Relaxed structures: Fm-3m Ag(100) on Pnma CaZrO3(010)

4 cells of Ag(100) on 1 of CaZrO3(010), with [01-1] along [001]; the film is strained by −0.1% and −3.5% in the plane and +2.5% along its normal. The learned potential PET-MAD placed the film on the substrate, for up to three pairs of terminations. DFT then relaxed up to 6 Å on each side of the interface, with the rest of the substrate held and the rest of the film rigid, and the same atoms of each slab alone.

The interface (Ag24Ca10O30Zr10), relaxed in r2SCAN+rVV10:
74
Lattice="5.572 0 0 0 5.7655 0 0 0 44.8" pbc="T T F"
O 3.321 2.58 6.936
O 5.037 5.459 6.936
Ca 2.929 0.346 7.115
Ca 5.432 3.229 7.116
O 1.045 1.763 8.456
O 1.741 4.645 8.454
Zr 0.021 0.01 8.871
Zr 2.767 2.892 8.871
O 3.823 1.065 9.295
O 4.538 3.946 9.292
O 0.596 0.247 10.914
Ca 5.514 2.579 10.919
O 2.19 3.131 10.914
Ca 2.843 5.461 10.92
O 3.882 1.151 12.444
O 4.475 4.034 12.444
Zr 0 0 12.898
Zr 2.786 2.883 12.898
O 1.096 1.732 13.352
O 1.69 4.615 13.352
Ca 2.711 0.302 14.898
O 3.383 2.644 14.898
Ca 0.075 3.185 14.898
O 4.975 5.527 14.898
O 1.096 1.732 16.443
O 1.69 4.615 16.443
Zr 0 0 16.897
Zr 2.786 2.883 16.897
O 3.882 1.151 17.351
O 4.475 4.034 17.351
O 0.597 0.239 18.897
Ca 5.497 2.581 18.897
O 2.189 3.122 18.897
Ca 2.861 5.464 18.897
O 3.897 1.163 20.422
O 4.461 4.046 20.422
Zr 2.779 2.87 20.882
Zr 0.007 5.753 20.882
O 1.094 1.731 21.347
O 1.691 4.614 21.347
O 3.383 2.652 22.893
O 4.974 5.535 22.893
Ca 2.691 0.259 22.964
Ca 0.095 3.142 22.963
O 1.197 1.582 24.374
O 1.587 4.465 24.375
Zr 5.527 0.005 24.827
Zr 2.83 2.888 24.827
O 3.867 1.102 25.179
O 4.49 3.985 25.179
Ag 1.367 1.334 27.512
Ag 4.15 1.282 27.497
Ag 1.417 4.216 27.511
Ag 4.206 4.164 27.497
Ag 5.563 2.747 29.575
Ag 2.79 2.752 29.55
Ag 2.793 5.629 29.575
Ag 5.566 5.635 29.55
Ag 1.394 1.308 31.642
Ag 1.391 4.19 31.642
Ag 4.178 1.308 31.66
Ag 4.178 4.191 31.66
Ag 2.785 2.749 33.737
Ag 5.571 2.749 33.737
Ag 2.785 5.632 33.737
Ag 5.571 5.632 33.737
Ag 1.386 1.305 35.833
Ag 4.172 1.305 35.833
Ag 1.386 4.188 35.833
Ag 4.172 4.188 35.833
Ag 2.778 2.748 37.895
Ag 5.564 2.748 37.895
Ag 2.778 5.63 37.895
Ag 5.564 5.63 37.895

The strained slab of Fm-3m Ag(100) alone (Ag24), relaxed in r2SCAN+rVV10:
24
Lattice="5.572 0 0 0 5.7655 0 0 0 24" pbc="T T F"
Ag 1.391 1.305 6.795
Ag 4.177 1.305 6.795
Ag 1.391 4.188 6.795
Ag 4.177 4.188 6.795
Ag 2.785 2.746 8.857
Ag 5.571 2.746 8.857
Ag 2.785 5.628 8.857
Ag 5.571 5.628 8.857
Ag 1.393 1.304 10.953
Ag 4.179 1.304 10.953
Ag 1.393 4.187 10.953
Ag 4.179 4.187 10.953
Ag 0.002 2.745 13.047
Ag 2.788 2.745 13.047
Ag 0.002 5.628 13.047
Ag 2.788 5.628 13.047
Ag 1.388 1.301 15.143
Ag 4.174 1.301 15.143
Ag 1.388 4.184 15.143
Ag 4.174 4.184 15.143
Ag 2.78 2.744 17.205
Ag 5.566 2.744 17.205
Ag 2.78 5.627 17.205
Ag 5.566 5.627 17.205

The interface (Ag24Ca10O30Zr10), relaxed in r2SCAN+rVV10:
74
Lattice="5.572 0 0 0 5.7655 0 0 0 44.8" pbc="T T F"
O 3.847 1.101 6.827
O 4.512 3.982 6.825
Zr 2.91 2.891 7.25
Zr 5.446 0.007 7.25
O 1.19 1.575 7.606
O 1.596 4.459 7.606
Ca 2.647 0.253 9.045
Ca 0.138 3.135 9.046
O 3.409 2.646 9.162
O 4.949 5.529 9.162
O 1.104 1.714 10.685
O 1.682 4.597 10.685
Zr 2.782 2.864 11.169
Zr 0.004 5.747 11.171
O 3.882 1.151 11.614
O 4.475 4.034 11.614
O 0.597 0.239 13.159
Ca 5.497 2.581 13.159
O 2.189 3.122 13.159
Ca 2.861 5.464 13.159
O 3.882 1.151 14.705
O 4.475 4.034 14.705
Zr 0 0 15.159
Zr 2.786 2.883 15.159
O 1.096 1.732 15.613
O 1.69 4.615 15.613
Ca 2.711 0.302 17.158
O 3.383 2.644 17.158
Ca 0.075 3.185 17.158
O 4.975 5.527 17.158
O 1.096 1.732 18.704
O 1.69 4.615 18.704
Zr 0 0 19.158
Zr 2.786 2.883 19.158
O 3.882 1.151 19.612
O 4.475 4.034 19.612
Ca 5.515 2.579 21.122
Ca 2.844 5.462 21.122
O 0.594 0.241 21.153
O 2.192 3.124 21.153
O 3.836 1.088 22.708
O 4.524 3.971 22.708
Zr 5.555 0.019 23.182
Zr 2.804 2.902 23.182
O 1.103 1.714 23.629
O 1.684 4.597 23.629
Ca 2.804 0.37 24.941
Ca 5.555 3.252 24.94
O 3.423 2.569 25.104
O 4.936 5.452 25.104
Ag 4.069 2.268 27.488
Ag 4.312 5.152 27.484
Ag 1.312 2.156 27.635
Ag 1.497 5.038 27.638
Ag 2.821 0.751 29.62
Ag 5.568 0.755 29.648
Ag 2.812 3.637 29.649
Ag 5.559 3.635 29.62
Ag 1.406 2.193 31.71
Ag 4.191 2.193 31.736
Ag 1.403 5.076 31.71
Ag 4.19 5.076 31.736
Ag 0.012 0.751 33.812
Ag 2.798 0.751 33.812
Ag 0.012 3.634 33.812
Ag 2.798 3.634 33.812
Ag 1.398 2.19 35.908
Ag 4.184 2.19 35.908
Ag 1.398 5.073 35.908
Ag 4.184 5.073 35.908
Ag 0.004 0.75 37.97
Ag 2.79 0.75 37.97
Ag 0.004 3.633 37.97
Ag 2.79 3.633 37.97
